Relaxed structures from a DFT study of interstitial Na in InAl7N8 (Cm)

They can include metastable forms and reference structures, such as a clean host or a free molecule. Learned potentials proposed many of the starting structures, and made any amorphous part.

A periodic cell (Al28In4N32Na, charge +1), relaxed in r2SCAN:
65
Lattice="-5.0701 6.3149 5.4776 5.0701 6.3149 -5.4776 -5.1002 6.3149 -5.4806" pbc="T T T"
Al -0.043 11.029 -8.175
N -0.729 9.462 -7.434
Al -2.702 15.651 -7.388
Al -2.611 9.495 -7.307
Al -2.498 12.605 -7.307
N -0.583 12.627 -7.289
N -2.969 6.312 -5.473
N 1.954 6.306 -5.462
Al -5.099 9.462 -5.452
N -3.149 9.471 -5.459
In 0.019 9.469 -5.486
In -5.065 12.627 -5.501
N -2.96 12.629 -5.482
N -3.148 15.797 -5.454
Al 0.039 6.355 -5.41
N 2.126 9.461 -5.447
Al -0.021 12.62 -5.435
Al -5.099 15.783 -5.44
N -0.659 7.788 -4.468
Al -2.534 7.895 -4.527
Al 2.569 7.876 -4.541
N -5.731 7.998 -4.469
N -5.731 10.935 -4.492
Al -2.519 11.052 -4.54
N -0.646 11.153 -4.469
Al -2.534 14.207 -4.531
N -5.72 14.31 -4.467
N -5.713 17.253 -4.456
N 1.883 7.801 -2.755
Al -5.033 11.017 -2.792
Al 0.003 4.748 -2.716
N 1.918 4.752 -2.724
Al -5.075 7.893 -2.731
N -3.16 7.908 -2.709
Al -0.031 7.851 -2.732
N -3.147 11.029 -2.729
Al 0.004 11.068 -2.729
Al -5.066 14.235 -2.727
N -3.156 14.228 -2.712
N -3.204 4.715 -2.623
N -0.719 6.301 -1.962
N -5.787 9.445 -1.964
N -0.689 12.628 -1.965
Al -7.655 12.779 -1.903
Al -2.483 3.143 -1.79
N -0.573 3.157 -1.814
Al -2.596 6.325 -1.788
Al -2.46 9.473 -1.842
N -0.535 9.462 -1.822
N -5.655 12.646 -1.838
Al -2.576 12.625 -1.839
Na -6.727 11.03 -0.897
In -4.966 9.393 0.025
N -2.893 9.48 -0.008
In -10.15 12.628 -0.011
N -3.135 6.325 0.051
Al -2.487 7.904 0.937
Al -2.508 4.733 0.958
N -5.734 7.766 1.014
N -5.726 11.142 1.015
Al -2.49 11.053 0.955
Al -7.682 11.062 1.121
N -3.193 7.947 2.718
N -3.145 4.758 2.777
Al -5.105 7.889 2.751

A periodic cell (Al28In4N32Na, charge -1), relaxed in r2SCAN:
65
Lattice="-5.0701 6.3149 5.4776 5.0701 6.3149 -5.4776 -5.1002 6.3149 -5.4806" pbc="T T T"
Al -0.106 11.173 -8.098
N -0.711 9.472 -7.438
Al -2.614 9.472 -7.284
Al -2.558 12.672 -7.291
N -0.643 12.703 -7.253
Al -2.76 15.789 -7.338
In 0.007 9.474 -5.462
In -5.067 12.649 -5.501
N -2.967 12.641 -5.475
N -2.972 15.785 -5.475
Al -0.011 6.261 -5.427
N 1.924 6.325 -5.444
Al -5.116 9.472 -5.422
N -3.161 9.472 -5.446
N 2.113 9.472 -5.438
Al -2.434 14.188 -4.568
N -0.677 7.76 -4.512
Al -2.549 7.879 -4.543
Al 2.557 7.906 -4.485
N -5.733 7.97 -4.498
N -5.734 10.974 -4.502
Al -2.553 11.065 -4.54
N -0.68 11.185 -4.509
N -5.751 14.253 -4.39
N -5.755 17.316 -4.391
Na -4.223 15.785 -3.796
N -3.201 7.868 -2.768
Al -0.092 7.868 -2.752
N -3.204 11.071 -2.762
N -3.193 4.727 -2.693
Al -0.012 4.74 -2.708
N 1.903 4.76 -2.661
N 1.795 7.841 -2.726
Al -5.127 7.976 -2.705
Al -5.131 10.972 -2.713
Al -0.093 11.075 -2.75
N -3.192 14.217 -2.692
Al -5.176 14.086 -2.617
N -6.096 9.476 -2.279
N -0.736 6.308 -1.96
N -0.737 12.633 -1.954
N -0.706 9.471 -1.918
Al -2.467 3.158 -1.762
N -0.57 3.155 -1.79
Al -2.609 6.322 -1.825
Al -2.762 9.468 -1.793
Al -7.628 12.584 -1.813
N -5.712 12.556 -1.775
Al -2.611 12.622 -1.824
In -5.048 9.465 -0.251
Al -0.718 9.471 -0.052
N -3.148 6.305 0.033
Al -5.082 6.368 0.049
In -10.133 12.604 -0.018
N -8.035 12.617 0.002
N -2.568 9.475 0.116
Al -7.506 11.068 0.909
Al -2.514 4.725 0.989
N -5.67 7.814 1.04
Al -2.551 7.841 1.015
N -5.669 11.123 1.032
Al -2.554 11.104 1.018
N -3.276 4.791 2.749
Al -5.081 7.886 2.773
N -3.165 7.868 2.815

A periodic cell (Al28In4N32Na, atomic moments summing to 0.6 μB), relaxed in r2SCAN:
65
Lattice="-5.0701 6.3149 5.4776 5.0701 6.3149 -5.4776 -5.1002 6.3149 -5.4806" pbc="T T T"
Al -0.035 10.987 -8.142
N -0.692 9.428 -7.358
Al -2.556 9.528 -7.333
Al -2.516 12.622 -7.311
N -0.597 12.607 -7.307
Al -2.624 15.772 -7.331
Na -4.205 7.843 -6.35
N -2.882 6.355 -5.483
N 2.169 9.46 -5.472
N -2.974 12.609 -5.483
Al -0.034 12.608 -5.47
Al -5.116 15.806 -5.452
N -3.146 15.765 -5.472
Al -0.046 6.305 -5.444
N -3.168 9.492 -5.44
In 0.049 9.468 -5.42
N -5.709 7.901 -4.552
Al -2.577 14.196 -4.559
Al 2.568 7.848 -4.541
Al -2.473 7.895 -4.467
Al -2.526 11.048 -4.523
N -5.745 14.303 -4.482
N -0.615 7.773 -4.444
N -5.795 11.011 -4.437
N -0.643 11.165 -4.439
N -5.941 17.047 -4.271
Al -5.098 7.87 -2.781
N -3.193 4.708 -2.731
Al -0.042 4.74 -2.718
N 1.852 4.762 -2.687
N -3.189 7.895 -2.713
Al 0 7.858 -2.708
N 1.914 7.857 -2.728
Al -5.08 11.033 -2.73
N -3.177 11.026 -2.722
Al -0.014 11.089 -2.652
Al -5.097 14.218 -2.736
N -3.19 14.228 -2.738
N -0.732 6.299 -1.965
N -5.807 9.45 -2.043
N -0.741 12.711 -1.999
Al -7.522 12.579 -1.859
Al -2.507 3.146 -1.849
N -0.585 3.138 -1.823
Al -2.615 6.303 -1.834
N -0.603 9.435 -1.829
Al -2.509 9.457 -1.834
N -5.628 12.615 -1.83
Al -2.612 12.637 -1.844
In -5.106 9.477 -0.089
N -3.162 6.31 0.012
In 0.026 6.326 -0.027
N -3.01 9.451 -0.023
In -0.07 12.242 0.037
N -3.159 12.602 0.017
Al -0.167 3.251 0.109
N -5.779 7.783 0.889
Al -2.523 7.899 0.925
Al -7.62 11.056 0.919
Al -2.563 4.753 0.956
Al -2.64 11.003 0.98
N -5.728 11.135 1.005
Al -5.173 7.891 2.571
N -3.171 7.889 2.719
N -3.164 4.744 2.754

A periodic cell (Al28In4N32Na, charge +1), relaxed in r2SCAN:
65
Lattice="-5.0701 6.3149 5.4776 5.0701 6.3149 -5.4776 -5.1002 6.3149 -5.4806" pbc="T T T"
Al -0.023 11.067 -8.227
N -0.635 9.492 -7.501
Al 2.436 9.493 -7.437
Al -2.541 9.492 -7.293
Al -2.53 12.609 -7.273
N -0.614 12.606 -7.254
Al -2.607 15.806 -7.272
N -2.958 6.349 -5.453
In -5.068 6.39 -5.463
In -0.083 9.492 -5.497
N 2.176 9.492 -5.486
In -5.067 12.599 -5.466
N -2.958 12.636 -5.453
Al 0.001 6.301 -5.427
N -2.66 9.492 -5.44
Al -5.113 15.809 -5.43
N -3.16 15.809 -5.434
Al 2.403 7.82 -4.46
Al -2.361 7.857 -4.531
Al -2.361 11.128 -4.531
Al -2.541 14.224 -4.537
N -5.739 14.317 -4.484
N -5.739 17.301 -4.482
N -0.5 7.761 -4.418
N -5.871 8.006 -4.417
N -5.87 10.98 -4.419
N -0.501 11.223 -4.42
Na -4.206 9.491 -4.014
Al -5.092 14.233 -2.752
N -3.2 4.779 -2.74
Al -0.021 4.765 -2.717
N 1.901 4.752 -2.703
N -3.193 7.924 -2.734
Al 0.014 7.886 -2.653
N -3.193 11.061 -2.736
Al 0.015 11.098 -2.656
N -3.198 14.208 -2.743
Al -5.185 7.841 -2.648
N 1.911 7.88 -2.642
Al -5.184 11.146 -2.648
N -5.778 9.494 -1.96
N -0.697 3.178 -1.869
N -0.71 6.319 -1.934
N -0.71 12.664 -1.935
Al -2.593 6.344 -1.822
Al -2.483 9.492 -1.798
N -0.573 9.493 -1.803
Al -2.593 12.643 -1.824
Al -7.599 12.69 -1.795
N -5.683 12.697 -1.778
Al -0.965 3.177 -0.043
N -3.156 6.381 0.02
In -5.052 9.494 0.008
N -2.95 9.494 0.016
N -3.156 12.604 0.017
Al -5.069 6.37 0.052
Al -7.612 11.078 0.943
Al -2.663 4.851 1.019
N -5.738 7.816 1.015
Al -2.513 7.931 0.963
Al -2.513 11.056 0.962
N -5.739 11.172 1.015
N -3.158 4.789 2.837
Al -5.092 7.906 2.761
N -3.17 7.916 2.775

A periodic cell (Al28In4N32Na, charge -1), relaxed in r2SCAN:
65
Lattice="-5.0701 6.3149 5.4776 5.0701 6.3149 -5.4776 -5.1002 6.3149 -5.4806" pbc="T T T"
Al -0.096 11 -8.201
Al -2.757 9.521 -7.32
N -0.824 9.467 -7.325
Al -2.484 12.608 -7.253
N -0.6 12.564 -7.243
Na 0.75 10.286 -5.954
N -3.587 9.717 -5.597
N -3.144 6.342 -5.451
Al 0.213 6.31 -5.46
In -5.074 12.66 -5.503
Al -0.103 12.624 -5.395
N -2.977 12.671 -5.442
Al -5.092 15.762 -5.43
N -3.152 15.834 -5.4
In -1.145 8.887 -5.079
N 0.495 7.836 -4.507
Al 2.374 7.912 -4.524
Al -3.375 8.036 -4.523
Al -2.66 11.056 -4.54
N -0.733 11.084 -4.499
Al -2.559 14.241 -4.515
N -5.51 7.979 -4.424
N -5.72 11.093 -4.35
N -5.748 14.321 -4.437
N -5.741 17.187 -4.445
Al -0.013 4.811 -2.773
N 1.894 4.811 -2.767
Al -0.016 11.03 -2.782
N -3.218 4.708 -2.673
Al 0.198 7.883 -2.695
N -3.18 11.01 -2.707
Al -5.074 11.08 -2.658
N -3.205 14.224 -2.707
Al -5.14 14.261 -2.658
Al -5.217 7.902 -2.598
N -3.326 7.904 -2.589
N 2.118 7.895 -2.541
N -0.693 12.627 -2.066
N -0.556 3.177 -2.013
N -0.719 6.371 -1.993
Al -2.4 3.128 -1.91
N -5.786 9.537 -1.902
Al -2.556 12.602 -1.904
Al -2.633 6.337 -1.818
Al -2.49 9.43 -1.845
N -0.541 9.446 -1.812
Al -7.643 9.522 -1.751
Al -7.603 12.661 -1.749
N -5.652 12.666 -1.736
N -2.908 12.491 -0.069
In -0.177 12.553 -0.069
N -2.406 3.194 -0.023
Al -0.409 3.26 -0.008
N -2.95 9.425 0.011
In -5.055 9.522 0.041
N -3.181 6.266 0.061
Al -2.487 10.982 0.943
N -5.753 7.806 0.984
Al -2.525 7.864 0.966
Al -7.651 11.143 0.971
N -5.747 11.271 0.974
Al -2.434 4.776 1.052
Al -5.061 7.878 2.705
N -3.169 4.76 2.802
N -3.17 7.871 2.76

A periodic cell (Al28In4N32Na, charge -1), relaxed in r2SCAN:
65
Lattice="-5.0701 6.3149 5.4776 5.0701 6.3149 -5.4776 -5.1002 6.3149 -5.4806" pbc="T T T"
Al 0.02 11.04 -8.136
N -0.81 9.55 -7.494
Al -2.635 9.506 -7.314
Al -2.49 12.627 -7.289
N -0.587 12.633 -7.285
Al -2.61 15.787 -7.309
Al -0.891 6.541 -5.598
In 0.112 9.09 -5.557
N -2.921 6.359 -5.518
Al -5.112 9.521 -5.461
N -3.205 9.519 -5.474
N 2.291 9.512 -5.463
N -2.914 12.62 -5.464
N -3.122 15.767 -5.457
N 2.581 6.299 -5.428
In -5.02 12.648 -5.404
Al -0.005 12.574 -5.437
Al -5.035 15.759 -5.384
Al 2.768 7.973 -4.552
N -0.593 11.013 -4.568
N -5.717 10.953 -4.469
Al -2.47 11.02 -4.546
Al -2.492 14.199 -4.529
Al -2.773 7.993 -4.406
N -5.53 8.051 -4.418
N -5.709 14.326 -4.411
N -5.515 17.237 -4.427
N -0.984 7.817 -4.166
Na 0.911 6.385 -4.107
N 1.872 4.787 -2.755
Al -0.015 11.008 -2.809
N -3.142 4.735 -2.665
Al -0.094 4.708 -2.678
N 1.901 7.884 -2.735
Al -5.107 11.031 -2.734
N -3.164 11.047 -2.707
N -3.134 14.214 -2.733
Al -5.094 7.924 -2.63
N -3.239 7.942 -2.559
Al -0.121 7.967 -2.578
Al -5.099 14.219 -2.571
N -0.612 12.611 -2.096
Al -7.751 12.607 -1.974
N -5.888 12.551 -1.99
N -0.667 6.305 -1.878
N -5.802 9.49 -1.928
Al -2.488 3.136 -1.814
N -0.57 3.12 -1.839
Al -2.568 6.333 -1.778
Al -2.499 9.513 -1.77
Al -2.518 12.639 -1.816
N -0.583 9.533 -1.711
In -0.08 12.634 -0.072
In -5.035 9.569 0.018
N -3.118 6.328 0.058
N -2.916 9.502 0.055
N -5.692 7.8 0.944
Al -2.495 4.748 0.951
Al -2.486 7.908 0.969
Al -7.692 11.038 0.978
Al -2.281 10.997 0.978
N -5.812 11.232 1.013
N -3.208 4.689 2.724
Al -5.071 7.884 2.683
N -3.195 7.919 2.733

A periodic cell (Al56In8N64Na, charge +1), relaxed in r2SCAN:
129
Lattice="-10.1702 -6.3149 -0.003 10.1702 -6.3149 0.003 0.0301 -6.3149 10.9582" pbc="T T T"
In -5.077 -9.473 0.008
N -2.969 -9.472 0.012
Al -0.024 -9.472 0.046
N 1.933 -9.472 0.037
In 5.087 -9.472 0.014
N -8.066 -6.312 0.017
N -3.162 -6.319 0.029
In -0.006 -6.315 0.004
N 2.104 -6.318 0.021
N 7.008 -6.311 0.032
In 10.164 -6.315 0.007
N -2.977 -3.157 0.005
Al -0.028 -3.157 0.039
N 1.926 -3.157 0.032
Al -5.104 -6.332 0.069
Al 5.067 -6.298 0.072
Al -7.627 -7.885 0.944
Al 2.543 -4.745 0.946
Al 2.552 -11.053 0.964
Al -2.535 -11.044 0.964
N -0.658 -10.941 1.012
N -0.659 -8.003 1.012
Al -2.536 -7.9 0.965
Al 2.552 -7.891 0.964
Al 7.621 -7.893 0.957
N -5.753 -7.789 1.03
N 4.43 -7.776 1.024
N -5.74 -4.854 1.021
N 4.418 -4.841 1.033
Al -2.549 -4.736 0.954
N -0.676 -4.621 1.006
N -0.676 -1.694 1.006
Al 0.021 -11.036 2.743
N -8.301 -7.883 2.736
Al 0.021 -7.909 2.743
Al 10.132 -7.893 2.744
Al -0.038 -4.737 2.74
N 1.869 -4.747 2.739
N -3.179 -11.054 2.773
Al 5.08 -11.071 2.771
N 1.93 -11.039 2.764
Al -5.09 -7.881 2.765
N -3.179 -7.89 2.774
N 1.93 -7.906 2.764
Al 5.08 -7.874 2.771
N 6.998 -7.875 2.769
N -3.173 -4.755 2.766
Al 5.08 -4.749 2.767
Al -7.694 -9.473 3.503
N -0.637 -9.472 3.471
N -5.782 -6.326 3.541
N 4.388 -6.304 3.544
N -0.69 -3.158 3.521
Al -2.49 -12.621 3.647
Al 2.5 -12.625 3.648
N -5.773 -9.473 3.601
Al -2.49 -6.323 3.647
Al 2.5 -6.32 3.648
N -0.571 -12.623 3.66
Al -2.525 -9.472 3.664
Al 2.593 -9.472 3.664
N 4.52 -9.472 3.672
Al 7.575 -9.473 3.656
N -0.571 -6.322 3.66
Al -6.006 -9.472 5.428
In -5.034 -12.602 5.491
N -2.923 -12.644 5.486
Al 0.019 -12.638 5.496
N 1.945 -12.617 5.492
In -10.136 -9.472 5.463
N -7.945 -9.472 5.466
N -2.716 -9.472 5.507
In -0.023 -9.473 5.463
N 2.125 -9.473 5.487
Al 5.081 -9.472 5.519
N 7.043 -9.472 5.51
In -5.034 -6.342 5.49
N -2.923 -6.3 5.486
Al 0.018 -6.306 5.496
N 1.945 -6.328 5.492
Al -2.506 -14.219 6.436
Al -2.366 -11.106 6.402
Al 2.562 -11.032 6.435
Al 7.665 -11.04 6.439
Al 2.562 -7.912 6.434
Al -2.366 -7.839 6.401
N -0.607 -14.106 6.491
Al 2.472 -14.11 6.5
N -0.529 -11.206 6.515
Al -7.698 -11.149 6.497
N -5.821 -10.963 6.539
N 4.451 -10.951 6.494
N -5.821 -7.981 6.539
N 4.45 -7.994 6.493
N -0.529 -7.739 6.514
N -0.607 -4.838 6.492
Na -4.193 -9.473 6.984
N -3.154 -14.227 8.241
N -3.188 -11.046 8.221
Al 5.099 -11.015 8.236
N 7.016 -11.033 8.244
N -3.187 -7.899 8.221
Al 5.099 -7.931 8.236
Al -0.015 -14.188 8.259
N 1.901 -14.178 8.285
Al 5.009 -14.121 8.325
N -8.269 -11.082 8.282
Al -5.162 -11.139 8.323
Al 0.042 -11.072 8.255
N 1.944 -11.062 8.258
Al 10.155 -11.071 8.262
Al 0.042 -7.872 8.254
N 1.944 -7.883 8.258
N -0.701 -12.621 9.008
N -5.773 -9.472 8.991
N 4.403 -9.473 9.013
N -0.7 -6.324 9.008
Al -2.481 -15.787 9.143
Al -2.585 -12.63 9.135
Al 7.586 -12.629 9.138
N -0.55 -9.472 9.142
Al 2.521 -9.472 9.145
N -0.562 -15.787 9.152
Al 2.491 -15.787 9.154
Al -7.583 -12.658 9.164
N -5.666 -12.686 9.188
Al 2.588 -12.601 9.168
N 4.504 -12.574 9.191
Al -2.46 -9.473 9.152

A periodic cell (Al28In4N32Na, charge +1), relaxed in r2SCAN:
65
Lattice="-5.0701 6.3149 5.4776 5.0701 6.3149 -5.4776 -5.1002 6.3149 -5.4806" pbc="T T T"
Al -0.14 11.173 -8.104
N -0.72 9.471 -7.436
Al -2.619 9.471 -7.281
Al -2.554 12.656 -7.281
Al -2.618 15.786 -7.305
N -0.636 12.702 -7.24
In -5.089 6.312 -5.467
N -2.984 6.329 -5.46
In 0.008 9.472 -5.471
In -5.088 12.63 -5.467
N -2.985 12.614 -5.46
N -3.162 15.786 -5.474
Al -0.015 6.302 -5.412
N 1.924 6.312 -5.436
Al -5.105 9.471 -5.414
N -3.161 9.471 -5.434
N 2.114 9.472 -5.434
N -0.669 7.775 -4.477
Al -2.546 7.897 -4.517
Al 2.542 7.891 -4.504
N -5.752 7.999 -4.451
N -5.752 10.943 -4.451
Al -2.546 11.045 -4.517
N -0.669 11.168 -4.477
Al -2.487 14.149 -4.538
N -5.756 14.322 -4.44
N -5.756 17.25 -4.44
Na -4.195 15.787 -3.637
N -3.189 4.751 -2.678
Al 0.001 4.754 -2.692
N 1.918 4.758 -2.691
Al -5.105 7.93 -2.713
N -3.197 7.907 -2.711
Al -0.02 7.866 -2.744
N 1.886 7.88 -2.706
Al -5.104 11.012 -2.713
N -3.196 11.036 -2.711
Al -0.019 11.077 -2.744
N -3.189 14.192 -2.678
Al -5.209 14.084 -2.626
N -0.707 6.321 -1.946
N -5.8 9.471 -1.944
Al -2.541 9.471 -1.852
N -0.629 9.471 -1.896
N -0.706 12.622 -1.946
N -0.552 3.156 -1.787
Al -2.592 6.331 -1.807
Al -7.623 12.602 -1.804
N -5.705 12.555 -1.762
Al -2.592 12.611 -1.807
Al -2.445 3.157 -1.744
Al -0.195 9.471 -0.109
N -3.145 6.316 0.042
In -5.053 9.471 0
N -2.927 9.471 0.006
Al -5.085 6.326 0.065
Al -7.556 11.109 0.939
Al -2.528 4.737 0.974
N -5.702 7.79 1.04
Al -2.54 7.887 0.972
Al -2.541 11.056 0.972
N -5.702 11.153 1.04
N -3.184 4.747 2.772
Al -5.069 7.875 2.785
N -3.151 7.87 2.787

A periodic cell (Al28In4N32Na, charge +1), relaxed in r2SCAN:
65
Lattice="-5.0701 6.3149 5.4776 5.0701 6.3149 -5.4776 -5.1002 6.3149 -5.4806" pbc="T T T"
Al -0.029 11.027 -8.177
N -0.727 9.464 -7.435
Al -2.61 9.474 -7.26
Al -2.496 12.631 -7.25
N -0.585 12.62 -7.245
Na -4.189 14.573 -6.111
In -0.001 9.478 -5.487
In -5.055 18.884 -5.451
N -2.952 6.291 -5.438
Al -0.025 6.346 -5.447
N 1.894 6.36 -5.433
Al -5.12 9.42 -5.404
N -3.173 9.477 -5.416
N 2.1 9.459 -5.448
In -5.179 12.465 -5.384
Al 0.003 12.587 -5.412
N -3.01 12.675 -5.411
N -2.643 15.797 -5.413
N -0.694 7.797 -4.493
Al -2.56 7.886 -4.523
Al 2.548 7.902 -4.496
Al -2.534 11.066 -4.508
N -5.832 14.268 -4.461
N -5.745 7.952 -4.444
N -5.797 10.837 -4.388
N -0.661 11.143 -4.432
Al -2.373 14.205 -4.419
N -5.896 17.33 -4.374
Al -0.078 7.87 -2.79
N -3.173 4.713 -2.703
Al -5.076 7.865 -2.715
N -3.181 7.869 -2.715
N 1.899 7.912 -2.671
Al -5.063 11.043 -2.697
N -3.18 11.069 -2.711
Al -0.024 11.053 -2.677
Al -5.095 14.229 -2.733
N -3.168 14.229 -2.692
Al -0.006 4.763 -2.641
N 1.884 4.769 -2.612
N -5.641 9.458 -1.967
N -0.699 6.341 -1.895
Al -2.619 9.466 -1.904
N -0.716 12.611 -1.906
Al -2.502 3.155 -1.796
N -0.582 3.153 -1.774
Al -2.596 6.297 -1.807
Al -7.502 9.531 -1.825
N -0.682 9.463 -1.796
Al -7.572 12.615 -1.786
N -5.657 12.624 -1.812
Al -2.599 12.643 -1.79
N -3.14 6.261 0.045
N -2.891 9.478 0.046
In -5.151 9.472 0.052
Al -0.964 9.54 0.095
Al -2.563 4.691 0.995
Al -2.644 7.793 1.042
Al -7.511 11.059 0.995
N -5.582 7.725 1.086
N -5.607 11.221 1.079
Al -2.686 11.167 1.059
N -3.163 4.74 2.806
Al -5.056 7.857 2.847
N -3.164 7.866 2.852

A periodic cell (Al28In4N32Na, charge +1), relaxed in HSE06:
65
Lattice="-5.0701 6.3149 5.4776 5.0701 6.3149 -5.4776 -5.1002 6.3149 -5.4806" pbc="T T T"
Al -0.024 11.065 -8.231
N -0.633 9.493 -7.493
Al 2.431 9.493 -7.441
Al -2.542 9.493 -7.289
Al -2.53 12.607 -7.273
N -0.615 12.6 -7.252
Al -2.605 15.808 -7.273
In -5.067 6.39 -5.461
N -2.961 6.351 -5.452
In -0.083 9.493 -5.496
N 2.166 9.493 -5.486
In -5.068 12.595 -5.461
N -2.962 12.635 -5.452
Al 0.005 6.3 -5.425
N -2.656 9.493 -5.437
Al -5.112 15.807 -5.428
N -3.159 15.808 -5.436
Al 2.406 7.819 -4.457
Al -2.354 7.859 -4.532
Al -2.355 11.127 -4.532
Al -2.539 14.223 -4.537
N -5.739 14.311 -4.488
N -5.739 17.304 -4.489
N -0.493 7.765 -4.422
N -5.869 8.004 -4.418
N -5.869 10.982 -4.418
N -0.493 11.221 -4.421
Na -4.204 9.493 -4.025
Al -5.094 14.236 -2.753
N -3.2 4.781 -2.744
Al -0.025 4.763 -2.715
N 1.9 4.751 -2.702
N -3.196 7.927 -2.738
Al 0.013 7.885 -2.652
N -3.195 11.059 -2.738
Al 0.013 11.101 -2.652
N -3.201 14.205 -2.744
Al -5.189 7.836 -2.646
N 1.911 7.881 -2.64
Al -5.189 11.15 -2.646
N -5.773 9.493 -1.958
N -0.704 3.178 -1.869
N -0.708 6.319 -1.927
N -0.708 12.667 -1.927
Al -2.595 6.346 -1.828
Al -2.483 9.493 -1.802
N -0.574 9.493 -1.801
Al -2.595 12.639 -1.828
Al -7.601 12.694 -1.795
N -5.685 12.7 -1.774
Al -0.976 3.178 -0.042
N -3.151 6.38 0.018
In -5.052 9.493 0.006
N -2.953 9.493 0.013
N -3.15 12.605 0.017
Al -5.066 6.371 0.052
Al -7.609 11.077 0.941
Al -2.664 4.852 1.021
N -5.734 7.817 1.013
Al -2.515 7.932 0.963
Al -2.515 11.054 0.964
N -5.734 11.168 1.013
N -3.159 4.791 2.838
Al -5.095 7.908 2.762
N -3.17 7.92 2.775

A periodic cell (Al28In4N32Na, net moment 1 μB), relaxed in HSE06:
65
Lattice="-5.0701 6.3149 5.4776 5.0701 6.3149 -5.4776 -5.1002 6.3149 -5.4806" pbc="T T T"
Al -0.137 11.125 -8.135
N -0.723 9.472 -7.435
Al -2.622 9.472 -7.279
Al -2.545 12.669 -7.279
N -0.628 12.676 -7.26
N -2.958 6.303 -5.461
N 1.896 6.361 -5.468
In 0.007 9.472 -5.471
N 2.111 9.471 -5.469
N -2.958 12.64 -5.46
In -5.077 12.694 -5.47
In -5.077 18.879 -5.47
Al -0.019 6.35 -5.433
Al -5.13 9.472 -5.439
N -3.174 9.472 -5.442
Al -0.019 12.593 -5.433
N -2.651 15.786 -5.442
N -0.677 7.795 -4.467
Al -2.552 7.888 -4.542
Al 2.544 7.908 -4.522
N -5.753 7.974 -4.498
N -5.753 10.968 -4.499
Al -2.552 11.055 -4.542
N -0.677 11.148 -4.467
Al -2.367 14.148 -4.536
N -5.899 14.301 -4.419
N -5.899 17.272 -4.419
Na -4.215 15.786 -4.032
Al -5.114 7.896 -2.764
N -3.221 7.871 -2.753
Al -5.115 11.047 -2.764
N -3.221 11.072 -2.753
N -3.209 4.722 -2.741
Al -0.007 4.764 -2.657
Al -0.041 7.885 -2.717
N 1.886 7.896 -2.709
Al -0.041 11.058 -2.718
Al -5.207 14.133 -2.658
N -3.209 14.221 -2.742
N 1.89 4.769 -2.643
N -5.726 9.471 -2.034
Al -2.66 9.472 -1.968
N -0.735 6.327 -1.937
N -0.73 9.471 -1.889
N -0.734 12.616 -1.937
Al -2.498 3.156 -1.805
N -0.589 3.156 -1.808
Al -2.616 6.306 -1.834
Al -7.63 9.471 -1.819
Al -7.615 12.588 -1.802
N -5.698 12.582 -1.782
Al -2.615 12.637 -1.834
Al -0.966 9.472 -0.059
N -3.174 6.267 0.009
In -5.165 9.471 -0.032
N -2.906 9.472 -0.019
Al -7.438 11.11 0.942
Al -2.527 4.72 0.956
Al -2.69 7.802 1.014
Al -2.689 11.141 1.014
N -5.577 7.742 1.052
N -5.577 11.201 1.053
N -3.184 4.732 2.769
Al -5.077 7.864 2.821
N -3.18 7.859 2.835

A periodic cell (Al28In4N32Na, charge -1), relaxed in HSE06:
65
Lattice="-5.0701 6.3149 5.4776 5.0701 6.3149 -5.4776 -5.1002 6.3149 -5.4806" pbc="T T T"
Al -0.099 11 -8.204
Al -2.755 9.522 -7.322
N -0.818 9.468 -7.316
Al -2.487 12.606 -7.253
N -0.602 12.563 -7.242
Na 0.766 10.311 -5.969
N -3.58 9.719 -5.597
Al 0.209 6.306 -5.459
In -5.076 12.658 -5.498
N -3.143 6.346 -5.447
Al -0.105 12.624 -5.394
N -2.983 12.675 -5.442
Al -5.093 15.763 -5.43
N -3.153 15.836 -5.398
In -1.118 8.907 -5.093
N 0.485 7.831 -4.503
Al 2.357 7.911 -4.523
Al -3.376 8.041 -4.521
Al -2.663 11.063 -4.539
N -0.729 11.075 -4.505
Al -2.559 14.242 -4.516
N -5.739 17.193 -4.45
N -5.506 7.977 -4.427
N -5.721 11.093 -4.35
N -5.746 14.319 -4.437
Al -0.013 4.811 -2.772
N 1.895 4.811 -2.772
Al -0.018 11.026 -2.782
N -3.218 4.708 -2.676
Al 0.191 7.878 -2.692
N -3.179 11.008 -2.706
Al -5.074 11.079 -2.657
N -3.204 14.221 -2.708
Al -5.141 14.261 -2.655
Al -5.222 7.902 -2.6
N -3.33 7.899 -2.587
N 2.111 7.894 -2.541
N -0.69 12.623 -2.061
N -0.557 3.174 -2.015
N -0.719 6.367 -1.983
Al -2.399 3.125 -1.914
N -5.788 9.537 -1.898
Al -2.555 12.601 -1.902
Al -2.634 6.336 -1.816
Al -2.49 9.424 -1.849
N -0.542 9.442 -1.811
Al -7.647 9.522 -1.749
Al -7.602 12.663 -1.745
N -5.653 12.664 -1.735
N -2.913 12.493 -0.069
In -0.168 12.556 -0.068
N -2.413 3.193 -0.022
Al -0.406 3.258 -0.006
N -2.955 9.425 0.008
In -5.056 9.519 0.04
N -3.181 6.266 0.063
Al -2.487 10.982 0.938
N -5.751 7.807 0.983
Al -2.524 7.866 0.965
Al -7.649 11.145 0.969
N -5.744 11.263 0.971
Al -2.434 4.776 1.058
Al -5.058 7.874 2.705
N -3.17 4.762 2.806
N -3.166 7.871 2.759
